Relaxed structures from a DFT study of these cases:
- a 2-atom In cluster on bare TiN(111), ending in Ti
- a single In adatom on bare TiN(111), ending in Ti
- a 3-atom In cluster on bare TiN(111), ending in Ti
- a 4-atom In cluster on bare TiN(111), ending in Ti

They can include metastable forms and reference structures, such as a clean host or a free molecule. Learned potentials proposed many of the starting structures, and made any amorphous part.

A slab (In2N36O12Ti48, net moment 4 μB), relaxed in PBEsol with the first 48 atoms held:
98
Lattice="10.3475 0 0 -5.1737 8.9612 0 0 0 26.7" pbc="T T F"
O 1.725 0 2
O 6.898 0 2
O -0.862 1.494 2
O 4.311 1.494 2
O 1.725 2.987 2
O 6.898 2.987 2
O -0.862 4.481 2
O 4.311 4.481 2
O -3.449 5.974 2
O 1.725 5.974 2
O -0.862 7.468 2
O 4.311 7.468 2
Ti 3.449 0 2.95
Ti 8.623 0 2.95
Ti 0.862 1.494 2.95
Ti 6.036 1.494 2.95
Ti -1.725 2.987 2.95
Ti 3.449 2.987 2.95
Ti 0.862 4.481 2.95
Ti 6.036 4.481 2.95
Ti -1.725 5.974 2.95
Ti 3.449 5.974 2.95
Ti -4.312 7.468 2.95
Ti 0.862 7.468 2.95
N 0 0 4.17
N 5.174 0 4.17
N 2.587 1.494 4.17
N 7.761 1.494 4.17
N 0 2.987 4.17
N 5.174 2.987 4.17
N -2.587 4.481 4.17
N 2.587 4.481 4.17
N 0 5.974 4.17
N 5.174 5.974 4.17
N -2.587 7.468 4.17
N 2.587 7.468 4.17
Ti 1.725 0 5.389
Ti 6.898 0 5.389
Ti -0.862 1.494 5.389
Ti 4.311 1.494 5.389
Ti 1.725 2.987 5.389
Ti 6.898 2.987 5.389
Ti -0.862 4.481 5.389
Ti 4.311 4.481 5.389
Ti -3.449 5.974 5.389
Ti 1.725 5.974 5.389
Ti -0.862 7.468 5.389
Ti 4.311 7.468 5.389
N 8.626 0.005 6.609
N 0.866 1.5 6.613
N 6.04 1.489 6.612
N -1.725 2.991 6.614
N 3.452 2.984 6.609
N 0.859 4.484 6.609
N 6.037 4.477 6.613
N -1.73 5.975 6.613
N 3.453 5.975 6.605
N -4.311 7.474 6.613
N 0.86 7.467 6.609
N -1.725 8.96 6.614
Ti 0.004 0.015 7.84
Ti 2.59 1.49 7.84
Ti 7.765 1.5 7.841
Ti -0.004 2.994 7.845
Ti 5.179 2.974 7.839
Ti 2.589 4.48 7.827
Ti 7.758 4.48 7.849
Ti -0.011 5.975 7.833
Ti 5.185 5.975 7.827
Ti -2.59 7.472 7.849
Ti 2.59 7.471 7.827
Ti -0.004 8.958 7.843
N 4.317 4.473 9.031
N 1.726 5.975 9.03
N 4.317 7.477 9.03
N 1.721 0.004 9.079
N -0.853 1.51 9.072
N 4.322 1.477 9.071
N 1.722 2.993 9.057
N 6.895 2.985 9.079
N -0.868 4.482 9.07
N 6.891 5.975 9.077
N -0.871 7.469 9.068
N 1.723 8.96 9.056
Ti 3.454 2.994 10.128
Ti 0.878 4.501 10.147
Ti 3.466 5.974 10.107
Ti 0.876 7.451 10.141
Ti 3.453 8.954 10.134
Ti 0.87 1.517 10.165
Ti 6.044 1.471 10.165
Ti -1.725 2.994 10.155
Ti 6.007 4.472 10.158
Ti -1.732 5.975 10.151
Ti 6.006 7.475 10.157
Ti -1.726 8.956 10.155
In 2.758 4.47 12.433
In 2.73 7.443 12.432

A slab (In2N36O12Ti48, net moment 6.2 μB), relaxed in r2SCAN+rVV10 with the first 48 atoms held:
98
Lattice="10.3475 0 0 -5.1737 8.9612 0 0 0 26.7" pbc="T T F"
O 1.725 0 2
O 6.898 0 2
O -0.862 1.494 2
O 4.311 1.494 2
O 1.725 2.987 2
O 6.898 2.987 2
O -0.862 4.481 2
O 4.311 4.481 2
O -3.449 5.974 2
O 1.725 5.974 2
O -0.862 7.468 2
O 4.311 7.468 2
Ti 3.449 0 2.95
Ti 8.623 0 2.95
Ti 0.862 1.494 2.95
Ti 6.036 1.494 2.95
Ti -1.725 2.987 2.95
Ti 3.449 2.987 2.95
Ti 0.862 4.481 2.95
Ti 6.036 4.481 2.95
Ti -1.725 5.974 2.95
Ti 3.449 5.974 2.95
Ti -4.312 7.468 2.95
Ti 0.862 7.468 2.95
N 0 0 4.17
N 5.174 0 4.17
N 2.587 1.494 4.17
N 7.761 1.494 4.17
N 0 2.987 4.17
N 5.174 2.987 4.17
N -2.587 4.481 4.17
N 2.587 4.481 4.17
N 0 5.974 4.17
N 5.174 5.974 4.17
N -2.587 7.468 4.17
N 2.587 7.468 4.17
Ti 1.725 0 5.389
Ti 6.898 0 5.389
Ti -0.862 1.494 5.389
Ti 4.311 1.494 5.389
Ti 1.725 2.987 5.389
Ti 6.898 2.987 5.389
Ti -0.862 4.481 5.389
Ti 4.311 4.481 5.389
Ti -3.449 5.974 5.389
Ti 1.725 5.974 5.389
Ti -0.862 7.468 5.389
Ti 4.311 7.468 5.389
N 3.452 0.005 6.629
N 8.624 0 6.631
N 0.865 1.489 6.63
N 6.038 1.497 6.628
N -1.721 2.985 6.624
N 3.448 2.986 6.631
N 0.863 4.477 6.624
N 6.032 4.481 6.624
N -1.726 5.976 6.619
N 3.445 5.974 6.629
N 0.864 7.471 6.624
N 6.031 7.468 6.629
Ti -2.592 7.477 7.85
Ti 5.179 0.007 7.864
Ti 10.345 0.001 7.876
Ti 2.588 1.496 7.876
Ti 7.763 1.492 7.872
Ti 0.005 2.978 7.859
Ti 5.171 2.987 7.865
Ti 2.587 4.478 7.872
Ti 7.758 4.479 7.853
Ti 0.003 5.975 7.853
Ti 5.165 5.973 7.864
Ti 2.589 7.47 7.865
N 6.904 0.013 9.089
N 4.313 1.492 9.097
N 9.486 1.489 9.089
N 1.728 2.984 9.089
N 6.902 2.984 9.085
N -0.861 4.478 9.058
N 4.298 4.482 9.09
N 1.726 5.969 9.085
N 6.89 5.974 9.053
N -0.858 7.475 9.053
N 4.313 7.466 9.097
N -3.448 8.96 9.095
Ti 8.622 0.004 10.223
Ti 0.86 1.497 10.222
Ti 6.048 1.505 10.229
Ti -1.715 3.007 10.205
Ti 3.446 2.989 10.223
Ti 0.84 4.482 10.204
Ti 6.043 4.49 10.188
Ti -1.733 5.989 10.157
Ti 3.433 5.969 10.229
Ti 6.049 7.437 10.223
Ti 0.851 7.467 10.187
Ti -1.704 8.934 10.223
In 7.663 4.646 12.515
In -0.091 6.142 12.513

A slab (In2N36O12Ti48, net moment 5.2 μB), relaxed in RPBE with the first 48 atoms held:
98
Lattice="10.3475 0 0 -5.1737 8.9612 0 0 0 26.7" pbc="T T F"
O 1.725 0 2
O 6.898 0 2
O -0.862 1.494 2
O 4.311 1.494 2
O 1.725 2.987 2
O 6.898 2.987 2
O -0.862 4.481 2
O 4.311 4.481 2
O -3.449 5.974 2
O 1.725 5.974 2
O -0.862 7.468 2
O 4.311 7.468 2
Ti 3.449 0 2.95
Ti 8.623 0 2.95
Ti 0.862 1.494 2.95
Ti 6.036 1.494 2.95
Ti -1.725 2.987 2.95
Ti 3.449 2.987 2.95
Ti 0.862 4.481 2.95
Ti 6.036 4.481 2.95
Ti -1.725 5.974 2.95
Ti 3.449 5.974 2.95
Ti -4.312 7.468 2.95
Ti 0.862 7.468 2.95
N 0 0 4.17
N 5.174 0 4.17
N 2.587 1.494 4.17
N 7.761 1.494 4.17
N 0 2.987 4.17
N 5.174 2.987 4.17
N -2.587 4.481 4.17
N 2.587 4.481 4.17
N 0 5.974 4.17
N 5.174 5.974 4.17
N -2.587 7.468 4.17
N 2.587 7.468 4.17
Ti 1.725 0 5.389
Ti 6.898 0 5.389
Ti -0.862 1.494 5.389
Ti 4.311 1.494 5.389
Ti 1.725 2.987 5.389
Ti 6.898 2.987 5.389
Ti -0.862 4.481 5.389
Ti 4.311 4.481 5.389
Ti -3.449 5.974 5.389
Ti 1.725 5.974 5.389
Ti -0.862 7.468 5.389
Ti 4.311 7.468 5.389
N 3.452 0.003 6.662
N 8.625 0.001 6.663
N 0.865 1.49 6.663
N 6.038 1.498 6.662
N -1.722 2.986 6.658
N 3.448 2.986 6.663
N 0.862 4.477 6.658
N 6.032 4.481 6.658
N -1.726 5.977 6.654
N 3.445 5.975 6.662
N 0.864 7.471 6.658
N 6.032 7.467 6.662
Ti 5.181 0.007 7.92
Ti 10.346 -0.001 7.931
Ti 2.588 1.495 7.931
Ti 7.764 1.492 7.925
Ti 0.005 2.978 7.913
Ti 5.169 2.987 7.92
Ti 2.587 4.477 7.925
Ti 7.757 4.481 7.909
Ti 0.001 5.977 7.909
Ti 5.165 5.972 7.92
Ti -2.591 7.474 7.907
Ti 2.589 7.472 7.92
N -0.861 4.478 9.138
N 6.892 5.974 9.138
N -0.859 7.474 9.138
N 6.905 0.013 9.171
N -0.861 1.489 9.169
N 4.314 1.493 9.18
N 1.727 2.984 9.17
N 6.9 2.985 9.158
N 4.297 4.481 9.172
N 1.726 5.972 9.158
N 4.311 7.465 9.18
N -3.447 8.958 9.177
Ti 8.625 0.005 10.312
Ti 0.863 1.492 10.312
Ti 6.05 1.509 10.319
Ti -1.72 3.004 10.296
Ti 3.444 2.988 10.312
Ti 0.845 4.485 10.296
Ti 6.038 4.488 10.286
Ti -1.731 5.986 10.263
Ti 3.429 5.97 10.319
Ti 6.045 7.441 10.313
Ti 0.855 7.469 10.286
Ti -1.706 8.94 10.313
In 7.633 4.605 12.72
In -0.04 6.142 12.718

A slab (In3N36O12Ti48), relaxed in PBEsol with the first 48 atoms held:
99
Lattice="10.3475 0 0 -5.1737 8.9612 0 0 0 26.7" pbc="T T F"
O 1.725 0 2
O 6.898 0 2
O -0.862 1.494 2
O 4.311 1.494 2
O 1.725 2.987 2
O 6.898 2.987 2
O -0.862 4.481 2
O 4.311 4.481 2
O -3.449 5.974 2
O 1.725 5.974 2
O -0.862 7.468 2
O 4.311 7.468 2
Ti 3.449 0 2.95
Ti 8.623 0 2.95
Ti 0.862 1.494 2.95
Ti 6.036 1.494 2.95
Ti -1.725 2.987 2.95
Ti 3.449 2.987 2.95
Ti 0.862 4.481 2.95
Ti 6.036 4.481 2.95
Ti -1.725 5.974 2.95
Ti 3.449 5.974 2.95
Ti -4.312 7.468 2.95
Ti 0.862 7.468 2.95
N 0 0 4.17
N 5.174 0 4.17
N 2.587 1.494 4.17
N 7.761 1.494 4.17
N 0 2.987 4.17
N 5.174 2.987 4.17
N -2.587 4.481 4.17
N 2.587 4.481 4.17
N 0 5.974 4.17
N 5.174 5.974 4.17
N -2.587 7.468 4.17
N 2.587 7.468 4.17
Ti 1.725 0 5.389
Ti 6.898 0 5.389
Ti -0.862 1.494 5.389
Ti 4.311 1.494 5.389
Ti 1.725 2.987 5.389
Ti 6.898 2.987 5.389
Ti -0.862 4.481 5.389
Ti 4.311 4.481 5.389
Ti -3.449 5.974 5.389
Ti 1.725 5.974 5.389
Ti -0.862 7.468 5.389
Ti 4.311 7.468 5.389
N 3.453 0.007 6.61
N 0.866 1.491 6.612
N 6.037 1.495 6.609
N -1.72 2.985 6.606
N 3.445 2.989 6.611
N 0.865 4.482 6.61
N 6.032 4.483 6.606
N -1.72 5.982 6.607
N 3.445 5.976 6.612
N -4.311 7.47 6.609
N 0.866 7.475 6.61
N 3.453 8.958 6.611
Ti 0 0.001 7.847
Ti 5.174 0.001 7.847
Ti 7.765 1.487 7.832
Ti 0.007 2.98 7.833
Ti 5.166 2.988 7.832
Ti -2.586 4.481 7.815
Ti 2.587 4.481 7.848
Ti 0.007 5.984 7.832
Ti 5.164 5.977 7.832
Ti -2.582 7.479 7.832
Ti 2.589 1.495 7.855
Ti 2.587 7.47 7.855
N 6.902 2.993 9.017
N -0.862 4.483 9.016
N -3.447 5.976 9.015
N 1.731 0.011 9.075
N -0.852 1.483 9.068
N 4.304 1.498 9.075
N 1.731 2.982 9.076
N 4.297 4.484 9.069
N 1.73 5.985 9.075
N -0.852 7.486 9.068
N 4.303 7.471 9.076
N 1.731 8.957 9.075
Ti 6.047 1.512 10.124
Ti -1.723 2.994 10.111
Ti 0.853 4.486 10.125
Ti 6.042 4.486 10.111
Ti -1.723 5.978 10.108
Ti -4.303 7.463 10.123
Ti 3.449 0.002 10.166
Ti 8.62 0.007 10.165
Ti 0.867 1.503 10.166
Ti 3.456 2.988 10.166
Ti 3.455 5.983 10.166
Ti 0.863 7.469 10.166
In 6.884 2.968 12.46
In -0.836 4.494 12.457
In -3.462 6.018 12.455

A slab (In3N36O12Ti48, net moment 2.3 μB), relaxed in PBEsol with the first 48 atoms held:
99
Lattice="10.3475 0 0 -5.1737 8.9612 0 0 0 26.7" pbc="T T F"
O 1.725 0 2
O 6.898 0 2
O -0.862 1.494 2
O 4.311 1.494 2
O 1.725 2.987 2
O 6.898 2.987 2
O -0.862 4.481 2
O 4.311 4.481 2
O -3.449 5.974 2
O 1.725 5.974 2
O -0.862 7.468 2
O 4.311 7.468 2
Ti 3.449 0 2.95
Ti 8.623 0 2.95
Ti 0.862 1.494 2.95
Ti 6.036 1.494 2.95
Ti -1.725 2.987 2.95
Ti 3.449 2.987 2.95
Ti 0.862 4.481 2.95
Ti 6.036 4.481 2.95
Ti -1.725 5.974 2.95
Ti 3.449 5.974 2.95
Ti -4.312 7.468 2.95
Ti 0.862 7.468 2.95
N 0 0 4.17
N 5.174 0 4.17
N 2.587 1.494 4.17
N 7.761 1.494 4.17
N 0 2.987 4.17
N 5.174 2.987 4.17
N -2.587 4.481 4.17
N 2.587 4.481 4.17
N 0 5.974 4.17
N 5.174 5.974 4.17
N -2.587 7.468 4.17
N 2.587 7.468 4.17
Ti 1.725 0 5.389
Ti 6.898 0 5.389
Ti -0.862 1.494 5.389
Ti 4.311 1.494 5.389
Ti 1.725 2.987 5.389
Ti 6.898 2.987 5.389
Ti -0.862 4.481 5.389
Ti 4.311 4.481 5.389
Ti -3.449 5.974 5.389
Ti 1.725 5.974 5.389
Ti -0.862 7.468 5.389
Ti 4.311 7.468 5.389
N 8.618 0.004 6.612
N 0.86 1.495 6.608
N 6.034 1.499 6.609
N -1.728 2.993 6.61
N 3.455 2.988 6.609
N 0.868 4.478 6.612
N 6.039 4.486 6.616
N -1.723 5.976 6.613
N 3.456 5.974 6.61
N -4.311 7.47 6.613
N 0.864 7.467 6.608
N -1.725 8.96 6.608
Ti 5.164 0.005 7.832
Ti 2.596 1.488 7.832
Ti 7.758 1.501 7.84
Ti -0.009 2.991 7.831
Ti 5.179 2.996 7.84
Ti 2.595 4.483 7.84
Ti 0.006 5.959 7.832
Ti -2.587 7.467 7.844
Ti 2.596 7.462 7.83
Ti 5.158 8.959 7.832
Ti -2.584 4.487 7.851
Ti 5.178 5.98 7.851
N 6.899 0.011 9.04
N 1.733 2.993 9.04
N -0.864 7.469 9.04
N -3.448 8.96 9.041
N 4.313 1.496 9.058
N 9.456 1.495 9.059
N 6.902 2.995 9.069
N -0.859 4.487 9.077
N 4.317 4.488 9.069
N 1.74 5.949 9.058
N -3.443 5.985 9.082
N 4.315 7.474 9.077
Ti 0.852 1.499 10.084
Ti -1.727 2.998 10.149
Ti 3.453 2.977 10.149
Ti 6.043 4.492 10.149
Ti 3.46 5.978 10.149
Ti 0.872 7.462 10.081
Ti 3.45 0.001 10.192
Ti 8.595 0.008 10.159
Ti 6.024 1.491 10.151
Ti 0.883 4.461 10.159
Ti -1.697 6.005 10.163
Ti -4.299 7.507 10.163
In 2.271 1.46 12.427
In 0.132 8.651 12.428
In 4.023 0.981 14.647

A slab (In3N36O12Ti48, net moment 2.7 μB), relaxed in PBEsol with the first 48 atoms held:
99
Lattice="10.3475 0 0 -5.1737 8.9612 0 0 0 26.7" pbc="T T F"
O 1.725 0 2
O 6.898 0 2
O -0.862 1.494 2
O 4.311 1.494 2
O 1.725 2.987 2
O 6.898 2.987 2
O -0.862 4.481 2
O 4.311 4.481 2
O -3.449 5.974 2
O 1.725 5.974 2
O -0.862 7.468 2
O 4.311 7.468 2
Ti 3.449 0 2.95
Ti 8.623 0 2.95
Ti 0.862 1.494 2.95
Ti 6.036 1.494 2.95
Ti -1.725 2.987 2.95
Ti 3.449 2.987 2.95
Ti 0.862 4.481 2.95
Ti 6.036 4.481 2.95
Ti -1.725 5.974 2.95
Ti 3.449 5.974 2.95
Ti -4.312 7.468 2.95
Ti 0.862 7.468 2.95
N 0 0 4.17
N 5.174 0 4.17
N 2.587 1.494 4.17
N 7.761 1.494 4.17
N 0 2.987 4.17
N 5.174 2.987 4.17
N -2.587 4.481 4.17
N 2.587 4.481 4.17
N 0 5.974 4.17
N 5.174 5.974 4.17
N -2.587 7.468 4.17
N 2.587 7.468 4.17
Ti 1.725 0 5.389
Ti 6.898 0 5.389
Ti -0.862 1.494 5.389
Ti 4.311 1.494 5.389
Ti 1.725 2.987 5.389
Ti 6.898 2.987 5.389
Ti -0.862 4.481 5.389
Ti 4.311 4.481 5.389
Ti -3.449 5.974 5.389
Ti 1.725 5.974 5.389
Ti -0.862 7.468 5.389
Ti 4.311 7.468 5.389
N 8.626 0.006 6.61
N 0.866 1.495 6.612
N 6.04 1.492 6.612
N -1.725 2.991 6.612
N 3.452 2.982 6.611
N 0.862 4.48 6.607
N 6.033 4.478 6.612
N -1.731 5.974 6.61
N 3.45 5.974 6.607
N 0.862 7.468 6.607
N 6.033 7.47 6.612
N -1.725 8.957 6.612
Ti 0.004 0.007 7.843
Ti 5.171 0.004 7.838
Ti 2.591 1.486 7.843
Ti 7.765 1.501 7.843
Ti -0.003 2.983 7.838
Ti 5.178 2.979 7.843
Ti 2.589 4.476 7.826
Ti 7.752 4.481 7.843
Ti -0.006 5.974 7.826
Ti 5.178 5.974 7.838
Ti -2.596 7.468 7.843
Ti 2.59 7.472 7.826
N 6.903 0.01 9.049
N 1.729 2.977 9.05
N -0.873 4.48 9.05
N 4.317 4.472 9.05
N 1.724 5.974 9.037
N -0.873 7.468 9.05
N 4.317 7.476 9.049
N 1.724 0 9.081
N -0.852 1.512 9.079
N 4.322 1.475 9.08
N 6.898 2.987 9.081
N 6.877 5.974 9.08
Ti 8.625 0.004 10.131
Ti 3.451 2.984 10.133
Ti 0.858 4.473 10.122
Ti -1.728 5.975 10.133
Ti 3.457 5.974 10.123
Ti 0.858 7.475 10.123
Ti 0.882 1.507 10.166
Ti 6.056 1.48 10.166
Ti -1.723 3.011 10.166
Ti 6.014 4.471 10.166
Ti 6.014 7.478 10.166
Ti -1.722 8.938 10.166
In 2.599 4.462 12.447
In -0.025 5.976 12.447
In 2.606 7.503 12.444

A slab (In3N36O12Ti48, net moment 2.4 μB), relaxed in PBEsol with the first 48 atoms held:
99
Lattice="10.3475 0 0 -5.1737 8.9612 0 0 0 26.7" pbc="T T F"
O 1.725 0 2
O 6.898 0 2
O -0.862 1.494 2
O 4.311 1.494 2
O 1.725 2.987 2
O 6.898 2.987 2
O -0.862 4.481 2
O 4.311 4.481 2
O -3.449 5.974 2
O 1.725 5.974 2
O -0.862 7.468 2
O 4.311 7.468 2
Ti 3.449 0 2.95
Ti 8.623 0 2.95
Ti 0.862 1.494 2.95
Ti 6.036 1.494 2.95
Ti -1.725 2.987 2.95
Ti 3.449 2.987 2.95
Ti 0.862 4.481 2.95
Ti 6.036 4.481 2.95
Ti -1.725 5.974 2.95
Ti 3.449 5.974 2.95
Ti -4.312 7.468 2.95
Ti 0.862 7.468 2.95
N 0 0 4.17
N 5.174 0 4.17
N 2.587 1.494 4.17
N 7.761 1.494 4.17
N 0 2.987 4.17
N 5.174 2.987 4.17
N -2.587 4.481 4.17
N 2.587 4.481 4.17
N 0 5.974 4.17
N 5.174 5.974 4.17
N -2.587 7.468 4.17
N 2.587 7.468 4.17
Ti 1.725 0 5.389
Ti 6.898 0 5.389
Ti -0.862 1.494 5.389
Ti 4.311 1.494 5.389
Ti 1.725 2.987 5.389
Ti 6.898 2.987 5.389
Ti -0.862 4.481 5.389
Ti 4.311 4.481 5.389
Ti -3.449 5.974 5.389
Ti 1.725 5.974 5.389
Ti -0.862 7.468 5.389
Ti 4.311 7.468 5.389
N 3.452 0.006 6.612
N 0.866 1.488 6.611
N 6.036 1.493 6.609
N -1.722 2.982 6.606
N 3.443 2.987 6.612
N 0.863 4.481 6.609
N 6.03 4.481 6.606
N -1.722 5.979 6.605
N 3.443 5.974 6.611
N -4.312 7.469 6.609
N 0.866 7.473 6.612
N 3.452 8.956 6.611
Ti 0 0 7.848
Ti 5.173 0 7.849
Ti 7.765 1.484 7.832
Ti 0.006 2.979 7.832
Ti 5.163 2.986 7.832
Ti -2.587 4.48 7.821
Ti 2.587 4.48 7.849
Ti 0.006 5.983 7.832
Ti 5.163 5.975 7.832
Ti -2.582 7.477 7.832
Ti 2.587 1.494 7.856
Ti 2.587 7.468 7.856
N 6.9 2.99 9.018
N -0.865 4.481 9.018
N -3.447 5.972 9.018
N 1.729 0.007 9.079
N -0.854 1.479 9.07
N 4.303 1.494 9.079
N 1.728 2.98 9.079
N 4.295 4.481 9.07
N 1.728 5.982 9.079
N -0.854 7.483 9.07
N 4.303 7.467 9.079
N 1.729 8.955 9.079
Ti 6.045 1.509 10.126
Ti -1.725 2.989 10.115
Ti 0.844 4.481 10.127
Ti 6.038 4.481 10.115
Ti -1.726 5.973 10.115
Ti -4.303 7.453 10.125
Ti 8.619 0.003 10.169
Ti 0.862 1.498 10.169
Ti 3.453 2.986 10.169
Ti 3.453 5.977 10.169
Ti 0.862 7.464 10.169
Ti -1.728 8.959 10.17
In 6.884 2.966 12.464
In -0.841 4.484 12.464
In -3.464 6.003 12.463

A slab (In3N36O12Ti48, net moment 2.7 μB), relaxed in PBEsol with the first 48 atoms held:
99
Lattice="10.3475 0 0 -5.1737 8.9612 0 0 0 26.7" pbc="T T F"
O 1.725 0 2
O 6.898 0 2
O -0.862 1.494 2
O 4.311 1.494 2
O 1.725 2.987 2
O 6.898 2.987 2
O -0.862 4.481 2
O 4.311 4.481 2
O -3.449 5.974 2
O 1.725 5.974 2
O -0.862 7.468 2
O 4.311 7.468 2
Ti 3.449 0 2.95
Ti 8.623 0 2.95
Ti 0.862 1.494 2.95
Ti 6.036 1.494 2.95
Ti -1.725 2.987 2.95
Ti 3.449 2.987 2.95
Ti 0.862 4.481 2.95
Ti 6.036 4.481 2.95
Ti -1.725 5.974 2.95
Ti 3.449 5.974 2.95
Ti -4.312 7.468 2.95
Ti 0.862 7.468 2.95
N 0 0 4.17
N 5.174 0 4.17
N 2.587 1.494 4.17
N 7.761 1.494 4.17
N 0 2.987 4.17
N 5.174 2.987 4.17
N -2.587 4.481 4.17
N 2.587 4.481 4.17
N 0 5.974 4.17
N 5.174 5.974 4.17
N -2.587 7.468 4.17
N 2.587 7.468 4.17
Ti 1.725 0 5.389
Ti 6.898 0 5.389
Ti -0.862 1.494 5.389
Ti 4.311 1.494 5.389
Ti 1.725 2.987 5.389
Ti 6.898 2.987 5.389
Ti -0.862 4.481 5.389
Ti 4.311 4.481 5.389
Ti -3.449 5.974 5.389
Ti 1.725 5.974 5.389
Ti -0.862 7.468 5.389
Ti 4.311 7.468 5.389
N 3.449 0 6.608
N 0.855 1.494 6.61
N 6.036 1.493 6.607
N 3.449 2.987 6.607
N 8.62 2.989 6.612
N 0.861 4.477 6.612
N 6.039 4.487 6.609
N -1.72 5.976 6.612
N 3.452 5.973 6.612
N -4.312 7.472 6.612
N 0.866 7.462 6.61
N 3.446 8.959 6.612
Ti 10.338 0 7.843
Ti 2.58 1.493 7.827
Ti 7.765 1.493 7.838
Ti -0.009 2.987 7.842
Ti 5.177 2.993 7.824
Ti -2.583 4.488 7.842
Ti 2.584 4.484 7.838
Ti 0.005 5.966 7.844
Ti 5.178 5.982 7.842
Ti -2.589 7.464 7.839
Ti 2.591 7.46 7.843
Ti 0.003 8.955 7.827
N 4.312 1.494 9.035
N 1.713 2.987 9.05
N 6.904 2.996 9.048
N 4.316 4.49 9.048
N 1.73 8.952 9.05
N 9.463 1.493 9.08
N -0.862 4.48 9.08
N -3.438 5.994 9.078
N 1.735 5.955 9.08
N -0.858 7.458 9.051
N 4.311 7.468 9.081
N -3.46 8.96 9.05
Ti 0.858 1.493 10.134
Ti 6.044 1.494 10.121
Ti 3.445 2.994 10.121
Ti 6.038 4.485 10.129
Ti 0.864 7.464 10.135
Ti -1.729 8.953 10.125
Ti 8.601 2.997 10.165
Ti 0.864 4.456 10.166
Ti -1.706 5.988 10.165
Ti 3.469 5.96 10.165
Ti -4.309 7.492 10.166
Ti 3.427 8.95 10.166
In 2.558 1.504 12.447
In 5.19 3.021 12.444
In 0.019 8.95 12.447

A slab (In3N36O12Ti48, net moment 2.7 μB), relaxed in PBEsol with the first 48 atoms held:
99
Lattice="10.3475 0 0 -5.1737 8.9612 0 0 0 26.7" pbc="T T F"
O 1.725 0 2
O 6.898 0 2
O -0.862 1.494 2
O 4.311 1.494 2
O 1.725 2.987 2
O 6.898 2.987 2
O -0.862 4.481 2
O 4.311 4.481 2
O -3.449 5.974 2
O 1.725 5.974 2
O -0.862 7.468 2
O 4.311 7.468 2
Ti 3.449 0 2.95
Ti 8.623 0 2.95
Ti 0.862 1.494 2.95
Ti 6.036 1.494 2.95
Ti -1.725 2.987 2.95
Ti 3.449 2.987 2.95
Ti 0.862 4.481 2.95
Ti 6.036 4.481 2.95
Ti -1.725 5.974 2.95
Ti 3.449 5.974 2.95
Ti -4.312 7.468 2.95
Ti 0.862 7.468 2.95
N 0 0 4.17
N 5.174 0 4.17
N 2.587 1.494 4.17
N 7.761 1.494 4.17
N 0 2.987 4.17
N 5.174 2.987 4.17
N -2.587 4.481 4.17
N 2.587 4.481 4.17
N 0 5.974 4.17
N 5.174 5.974 4.17
N -2.587 7.468 4.17
N 2.587 7.468 4.17
Ti 1.725 0 5.389
Ti 6.898 0 5.389
Ti -0.862 1.494 5.389
Ti 4.311 1.494 5.389
Ti 1.725 2.987 5.389
Ti 6.898 2.987 5.389
Ti -0.862 4.481 5.389
Ti 4.311 4.481 5.389
Ti -3.449 5.974 5.389
Ti 1.725 5.974 5.389
Ti -0.862 7.468 5.389
Ti 4.311 7.468 5.389
N 3.452 0.006 6.61
N 0.866 1.492 6.612
N 6.039 1.496 6.612
N -1.722 2.981 6.61
N 3.449 2.991 6.611
N 0.859 4.479 6.612
N 6.036 4.48 6.608
N -1.724 5.974 6.607
N 3.443 5.974 6.611
N -4.312 7.469 6.607
N 0.859 7.47 6.612
N 3.449 8.958 6.612
Ti -0.003 0.005 7.837
Ti 5.178 0.007 7.842
Ti 2.591 1.501 7.842
Ti 7.765 1.486 7.842
Ti 0.004 2.98 7.843
Ti 5.171 2.983 7.837
Ti -2.583 4.475 7.827
Ti 2.579 4.481 7.845
Ti 0.003 5.974 7.837
Ti 5.167 5.974 7.828
Ti -2.584 7.474 7.826
Ti 2.578 7.467 7.845
N 1.729 0.011 9.047
N 6.903 2.977 9.048
N -3.448 5.974 9.038
N 6.898 0 9.081
N -0.851 1.475 9.079
N 4.322 1.513 9.078
N 1.724 2.987 9.081
N -0.856 4.472 9.051
N 4.3 4.48 9.052
N 1.704 5.974 9.08
N -0.856 7.476 9.05
N 4.3 7.468 9.052
Ti 3.452 0.005 10.13
Ti -1.723 2.983 10.133
Ti 6.031 4.472 10.121
Ti -1.716 5.975 10.125
Ti 3.444 5.975 10.138
Ti -4.315 7.476 10.122
Ti 0.882 1.479 10.165
Ti 6.056 1.508 10.165
Ti 3.451 3.01 10.165
Ti 0.843 4.471 10.166
Ti 0.842 7.478 10.166
Ti 3.451 8.938 10.166
In 7.759 4.462 12.448
In 5.16 5.98 12.449
In -2.575 7.509 12.445
